Relaxed structures from a DFT study of a Si dangling bond (backed by three Si) near the interface of Al2O3 on Si(001)

They can include metastable forms and reference structures, such as a clean host or a free molecule. Learned potentials proposed many of the starting structures, and made any amorphous part.

A periodic cell (Al108H7O186Si208, net moment 1 μB), relaxed in HSE06:
509
Lattice="10.8885 10.8885 0 -10.8885 10.8885 0 0.0498 0.3116 31.9149" pbc="T T T"
O 1.422 4.228 0.086
O -6.87 7.092 0.129
O 4.022 7.092 0.132
O 1.422 15.116 0.087
Si 0.218 5.29 0.544
Si -5.794 5.923 0.539
Si 5.094 5.919 0.538
Si -4.889 10.425 0.507
Si 5.989 10.436 0.508
Si 0.218 16.179 0.545
Si -2.518 2.585 0.552
Si -2.52 13.473 0.553
Si -0.194 0.46 0.683
Si 2.54 3.181 0.727
Si -7.866 8.247 0.73
Si 3.022 8.246 0.729
Si -3.161 8.77 0.666
Si 7.707 8.792 0.734
Si -0.197 11.348 0.684
Si 2.541 14.069 0.726
Si 1.367 6.956 1.819
Si -4.02 12.226 1.842
Si 6.87 12.23 1.84
Si 1.369 17.844 1.819
Si -1.34 4.17 1.892
Si -4.1 6.979 1.851
Si 6.793 6.964 1.852
Si -1.4 9.712 1.893
Si 9.502 9.711 1.898
Si -1.339 15.057 1.892
Si 1.414 1.552 1.991
Si 4.096 4.341 1.989
Si -6.589 9.672 2.005
Si 4.295 9.674 2.004
Si 1.414 12.439 1.989
Si 4.098 15.23 1.987
Si -2.7 5.598 3.177
Si 0.027 8.322 3.183
Si -8.052 11.042 3.248
Si 2.834 11.041 3.249
Si -5.376 13.728 3.156
Si 5.514 13.73 3.156
Si -2.695 16.482 3.182
Si 0.032 19.206 3.188
Si -0.008 2.865 3.342
Si 2.699 5.66 3.321
Si -0.008 13.751 3.341
Si 2.701 16.548 3.32
Si -5.357 8.271 3.384
Si 5.532 8.271 3.378
Si -2.687 11.034 3.359
Si 8.202 11.035 3.355
Si -4.041 4.219 4.553
Si -1.339 6.964 4.567
Si -9.473 9.676 4.563
Si 1.412 9.675 4.563
Si -6.736 12.43 4.603
Si 4.153 12.429 4.602
Si -4.042 15.105 4.553
Si -1.337 17.852 4.57
Si -1.333 1.51 4.699
Si 1.375 4.252 4.653
Si -6.791 6.961 4.683
Si 4.095 6.962 4.682
Si -4.013 9.647 4.711
Si 6.879 9.644 4.703
Si -1.333 12.395 4.699
Si 1.376 15.139 4.652
Si 0.068 0.13 5.971
Si -2.704 2.901 5.994
Si 2.767 2.879 5.972
Si -5.401 5.564 5.957
Si 0.015 5.622 5.98
Si 5.486 5.565 5.955
Si -8.144 8.341 5.994
Si -2.647 8.289 6.02
Si 2.742 8.341 5.994
Si 8.242 8.29 6.019
Si 0.068 11.017 5.973
Si -5.403 11.053 5.995
Si 5.488 11.051 5.99
Si -2.704 13.786 5.993
Si 2.768 13.766 5.971
Si 0.017 16.509 5.981
Si 1.412 1.503 7.334
Si 4.129 4.23 7.328
Si -1.332 4.254 7.346
Si -4.044 6.926 7.338
Si 6.845 6.926 7.336
Si 1.393 6.971 7.347
Si -6.777 9.691 7.348
Si -1.283 9.671 7.346
Si 4.112 9.691 7.346
Si 9.606 9.671 7.344
Si 1.413 12.391 7.334
Si -1.332 15.14 7.345
Si 4.13 15.118 7.329
Si 1.394 17.859 7.347
Si -4.044 12.412 7.36
Si 6.844 12.412 7.357
Si 0.034 2.868 8.688
Si -2.681 5.598 8.72
Si 2.777 5.596 8.684
Si -5.404 8.312 8.688
Si 0.054 8.331 8.719
Si 5.485 8.311 8.687
Si -8.134 11.035 8.715
Si -2.653 11.039 8.693
Si 2.756 11.035 8.714
Si 8.236 11.039 8.691
Si -5.414 13.777 8.704
Si 0.034 13.755 8.688
Si 5.475 13.776 8.703
Si -2.681 16.485 8.718
Si 2.777 16.484 8.685
Si 0.054 19.219 8.718
Si 1.405 4.234 10.03
Si -4.018 9.67 10.038
Si 6.871 9.67 10.036
Si -6.767 12.403 10.04
Si 4.121 12.403 10.04
Si 1.406 15.122 10.03
Si -1.315 1.51 10.085
Si -4.041 4.232 10.066
Si -6.751 6.945 10.065
Si 4.137 6.945 10.064
Si -1.322 6.987 10.056
Si -9.491 9.681 10.094
Si 1.398 9.681 10.094
Si -1.314 12.399 10.085
Si -4.041 15.121 10.066
Si -1.322 17.875 10.054
Si -2.709 2.863 11.437
Si 2.746 2.853 11.39
Si -5.352 5.615 11.44
Si 0.049 5.617 11.368
Si -8.123 8.298 11.42
Si -2.675 8.326 11.443
Si 2.766 8.298 11.42
Si 8.214 8.325 11.441
Si -5.363 11.068 11.364
Si 5.526 11.068 11.363
Si 2.746 13.741 11.39
Si -2.709 13.751 11.437
Si -5.352 16.504 11.44
Si 0.049 16.506 11.368
Si 0.032 0.145 11.475
Si 0.033 11.033 11.476
Si -1.344 4.294 12.701
Si -6.7 9.689 12.669
Si 4.189 9.689 12.669
Si -6.725 15.072 12.691
Si 4.164 15.071 12.692
Si -1.344 15.183 12.701
Si 1.406 1.522 12.812
Si 1.385 6.937 12.779
Si -1.363 9.688 12.849
Si 9.525 9.688 12.849
Si -4.055 12.378 12.831
Si 1.407 12.411 12.812
Si 6.833 12.378 12.83
Si 1.385 17.826 12.779
Si -3.983 6.967 12.852
Si -3.983 17.856 12.851
Si 2.826 5.523 14.007
Si 2.826 16.411 14.007
Si -0.047 2.946 14.056
Si -5.359 8.424 14.102
Si 5.529 8.424 14.102
Si -8.024 10.994 14.058
Si 2.865 10.994 14.058
Si -0.047 13.835 14.056
Si -2.605 5.573 14.222
Si -0.006 8.28 14.162
Si -5.434 13.759 14.164
Si 5.454 13.759 14.164
Si -2.605 16.462 14.222
Si -0.007 19.168 14.161
Si -2.735 11.043 14.271
Si 8.153 11.042 14.271
Si -6.731 6.969 15.26
Si 4.158 6.969 15.26
Si 1.444 4.192 15.357
Si -9.44 9.67 15.356
Si 1.449 9.67 15.356
Si 1.444 15.081 15.357
Si -1.389 1.659 15.516
Si -1.389 12.547 15.516
Si -4.046 15.088 15.525
Si 6.843 15.088 15.525
Si -6.784 12.37 15.551
Si 4.105 12.37 15.551
Si -1.284 6.945 15.677
Si -4.116 9.69 15.707
Si 6.773 9.69 15.707
Si -1.285 17.833 15.677
Si 0.47 0.604 16.393
Si 0.47 11.492 16.393
Si -5.184 5.906 16.64
Si 5.705 5.906 16.64
Si 2.679 8.133 16.614
Si -8.73 13.176 16.558
Si 2.159 13.176 16.558
Si 2.678 19.022 16.614
Si 0.523 5.806 16.756
Si 0.522 16.694 16.756
Si -2.908 8.109 17.019
Si -2.929 13.618 17.04
Si 7.959 13.618 17.04
Si -2.909 18.997 17.02
O 1.573 7.019 17.145
Si -5.287 11.327 17.084
Si 5.601 11.327 17.085
O 1.573 17.907 17.145
O -4.032 6.919 17.275
O -4.032 17.807 17.275
O -3.917 12.275 17.502
O 6.972 12.275 17.502
H 0.16 0.312 17.822
H 4.933 5.349 17.767
O -7.3 8.713 17.799
O 3.589 8.713 17.8
H 0.16 11.201 17.822
H 4.934 16.238 17.767
O 2.178 2.359 18.22
O 0.44 5.046 18.206
O 2.178 13.247 18.22
O 0.44 15.935 18.206
O -2.366 8.759 18.387
O 8.522 8.759 18.387
O -2.602 3.347 18.47
O -2.602 14.236 18.47
O -5.686 11.27 18.719
O 5.202 11.27 18.719
Al 1.064 3.627 19.246
Al 1.063 14.516 19.246
O -9.403 10.034 19.289
O 1.486 10.035 19.289
Al -9.278 11.743 19.28
Al 1.611 11.743 19.28
Al -3.86 11.778 19.402
Al 7.028 11.778 19.402
Al -7.16 8.264 19.456
Al 3.729 8.265 19.456
O 2.499 4.667 19.606
O -5.462 7.606 19.619
O 5.426 7.606 19.62
O -2.104 11.496 19.603
O 8.785 11.495 19.603
O 2.498 15.555 19.606
O 0.346 2.052 19.683
O 0.345 12.94 19.682
Al 1.159 6.045 19.754
O -5.481 15.588 19.83
O 5.407 15.588 19.83
Al 1.159 16.933 19.754
O -2.972 5.609 19.863
Al -2.242 9.633 19.928
Al 8.647 9.633 19.928
O -2.971 16.497 19.863
O 2.243 7.474 19.999
O 2.243 18.363 19.999
Al -3.251 3.772 20.143
Al -4.633 6.148 20.052
O -0.199 7.201 20.097
Al -3.25 14.661 20.143
Al -4.632 17.037 20.053
O -0.199 18.09 20.097
O -3.979 10.165 20.305
O 6.91 10.165 20.305
O -4.305 13.184 20.31
O 6.583 13.184 20.31
Al 0.853 8.78 20.356
Al -6.441 11.103 20.402
Al 4.447 11.104 20.403
Al 0.853 19.668 20.356
O -7.986 11.946 20.493
O 2.902 11.946 20.493
Al -1.054 1.597 20.627
Al 3.903 4.424 20.586
O 0.277 4.673 20.573
Al -1.054 12.486 20.627
Al 3.902 15.312 20.586
O 0.276 15.561 20.573
Al -1.769 6.629 20.703
O -6.601 9.41 20.684
O 4.288 9.41 20.684
Al -1.769 17.517 20.703
O -0.724 9.619 20.81
O -0.724 20.508 20.81
Al -4.864 8.722 20.963
Al 6.024 8.722 20.963
O -2.813 8.104 21.081
O -2.813 18.993 21.081
O -1.818 3.126 21.157
O -1.818 14.015 21.157
O -6.75 13.917 21.634
O 4.138 13.917 21.635
O -4.77 6.6 21.799
O 6.118 6.6 21.799
O -5.654 11.618 21.913
O 5.234 11.618 21.914
O -0.273 0.923 22.04
O 3.414 5.49 22.016
O -0.273 11.811 22.039
O 3.414 16.378 22.016
Al -0.449 4.435 22.142
O 1.375 9.198 22.114
Al -8.07 12.785 22.053
Al 2.819 12.785 22.054
Al -5.031 13.384 22.061
Al 5.858 13.384 22.061
O -3.953 14.938 22.054
O 6.936 14.938 22.054
Al -0.449 15.324 22.143
O 1.374 20.086 22.115
O -1.8 5.688 22.229
O -1.8 16.576 22.23
O 1.538 3.108 22.382
O 1.538 13.996 22.383
Al -0.245 10.028 22.518
Al -0.245 20.917 22.518
O -4.671 9.135 22.729
O 6.217 9.135 22.73
Al 4.663 6.46 22.759
Al 4.663 17.348 22.759
Al -2.681 8.438 22.885
Al 8.207 8.438 22.885
Al -4.22 10.927 22.904
Al 6.669 10.928 22.905
O -3.52 12.554 22.905
O 7.369 12.554 22.906
Al -2.558 3.115 22.963
Al 2.178 4.637 22.981
Al -2.558 14.004 22.964
Al 2.178 15.525 22.982
Al -3.66 5.569 23.098
O 0.724 5.598 23.054
Al -3.66 16.458 23.098
O 0.724 16.486 23.054
O -0.893 8.297 23.183
O -0.893 19.186 23.183
O -6.901 7.96 23.256
O 3.987 7.96 23.257
O -2.539 10.21 23.251
O 8.349 10.21 23.252
O -8.713 11.765 23.319
O 2.176 11.765 23.32
O -0.812 3.162 23.431
Al -8.459 8.758 23.407
Al 2.429 8.759 23.407
O -0.812 14.051 23.431
Al 0.436 1.801 23.5
Al 0.436 12.69 23.5
Al 0.02 6.985 23.945
Al 0.02 17.874 23.945
O -3.231 7.145 23.956
O -5.591 13.616 23.969
O 5.298 13.616 23.97
O -5.396 16.451 23.993
O 5.493 16.451 23.993
O -3.231 18.034 23.957
O -0.14 10.815 24.241
O -0.14 21.704 24.242
O -2.92 4.347 24.303
Al -5.906 9.172 24.272
Al 4.983 9.173 24.273
O -2.92 15.235 24.303
O 2.992 4.14 24.444
O 2.992 15.029 24.444
O -5.158 10.822 24.489
O 5.73 10.822 24.49
O 1.471 7.83 24.573
O 1.471 18.719 24.573
O -7.687 9.746 24.718
O 3.201 9.746 24.719
Al -6.13 15.086 24.708
Al 4.758 15.086 24.709
Al -1.753 10.473 24.834
Al 9.136 10.472 24.835
Al -8.74 11.323 25.076
Al 2.148 11.323 25.076
Al -5.803 12.306 25.086
Al 5.085 12.307 25.087
O 1.054 2.049 25.283
O 1.054 12.938 25.284
O -0.616 6.144 25.357
O -0.616 17.033 25.357
Al -2.006 5.061 25.589
Al -3.486 7.677 25.645
Al 7.403 7.677 25.645
O -5.175 8.289 25.643
O 5.715 8.29 25.644
Al -2.006 15.949 25.589
O -2.329 9.037 25.695
O 8.561 9.037 25.696
O -7.435 12.45 25.675
O 3.453 12.45 25.676
Al 2.339 3.135 25.847
Al 2.338 14.024 25.848
Al 2.01 8.436 26.193
O -2.344 11.476 26.187
O 8.544 11.475 26.189
Al 2.009 19.324 26.194
O -3.153 6.098 26.439
O -9.441 10.219 26.438
O 1.448 10.219 26.438
O -3.152 16.987 26.44
O -6.376 15.226 26.484
O 4.512 15.226 26.484
O 1.861 4.881 26.608
O -5.01 12.89 26.568
O 5.879 12.891 26.569
O 1.861 15.77 26.608
O -1.012 4.22 26.81
O 3.478 7.431 26.754
O -1.012 15.109 26.811
O 3.478 18.319 26.755
Al 0.285 5.744 26.92
Al 0.285 16.632 26.921
Al 3.419 5.699 27.062
Al 3.419 16.587 27.063
O 0.808 7.518 27.179
Al -3.53 12.249 27.187
Al 7.358 12.249 27.189
O 0.808 18.406 27.18
Al -5.688 8.11 27.418
Al 5.201 8.111 27.419
Al -2.655 9.754 27.352
Al 8.234 9.754 27.353
O -3.632 8.285 27.666
O 7.256 8.285 27.668
Al -10.466 10.859 27.748
Al 0.421 10.859 27.748
O -8.116 13.757 27.714
Al -6.143 13.75 27.686
O 2.771 13.758 27.714
Al 4.745 13.751 27.687
O -0.944 9.725 27.94
O -0.944 20.614 27.942
Al -1.21 2.979 27.996
Al -1.211 13.868 27.996
Al -3.262 6.587 28.163
O -3.826 10.88 28.226
O 7.063 10.88 28.229
O -2.919 13.532 28.176
O 7.969 13.532 28.176
Al -3.262 17.476 28.165
O -0.261 1.522 28.329
O -5.223 6.539 28.259
O 5.666 6.54 28.26
O -0.263 12.411 28.33
O -6.187 9.42 28.385
O 4.702 9.421 28.387
O -1.446 6.893 28.534
Al -0.242 8.138 28.472
O -1.447 17.783 28.537
Al -0.241 19.026 28.475
O 0.513 5.234 28.683
O 0.513 16.123 28.684
Al 1.915 4.2 28.789
O 3.336 5.27 28.834
O -6.441 12.24 28.791
O 4.446 12.241 28.79
Al 1.914 15.089 28.79
O 3.336 16.158 28.835
O -9.08 10.952 28.939
O 1.807 10.952 28.94
Al -8.169 12.436 28.95
Al 2.718 12.436 28.951
O -5.268 14.665 28.959
O 5.62 14.666 28.96
Al -5.422 10.745 29.133
Al 5.465 10.747 29.135
O -2.916 5.226 29.287
O -2.917 16.114 29.288
Al 5.015 5.398 29.416
Al 5.015 16.287 29.418
Al -3.585 14.526 29.533
Al 7.304 14.526 29.533
Al -1.067 5.414 29.621
Al -1.067 16.302 29.622
O -0.982 3.513 29.68
O -0.983 14.402 29.68
O 1.658 2.719 29.855
O 0.558 8.613 29.87
O 1.656 13.608 29.856
O 0.56 19.502 29.871
Al -0.015 2.09 30.169
Al -0.015 12.978 30.17
Al -9.484 9.957 30.382
Al 1.403 9.956 30.382
O -5.177 10.903 30.852
O 5.703 10.912 30.854
O -10.475 11.348 31.04
O 0.411 11.346 31.041
O -5.375 16.454 31.038
O 5.516 16.458 31.038
O -0.598 6.005 31.178
H -2.685 8.701 31.201
O -3.347 14.06 31.16
O 7.544 14.061 31.16
O -0.598 16.893 31.178
O -8.287 9.609 31.521
O 2.601 9.606 31.519
H -7.509 13.742 31.555
H 3.379 13.742 31.554
O -1.097 2.001 31.892
O -1.098 12.89 31.891
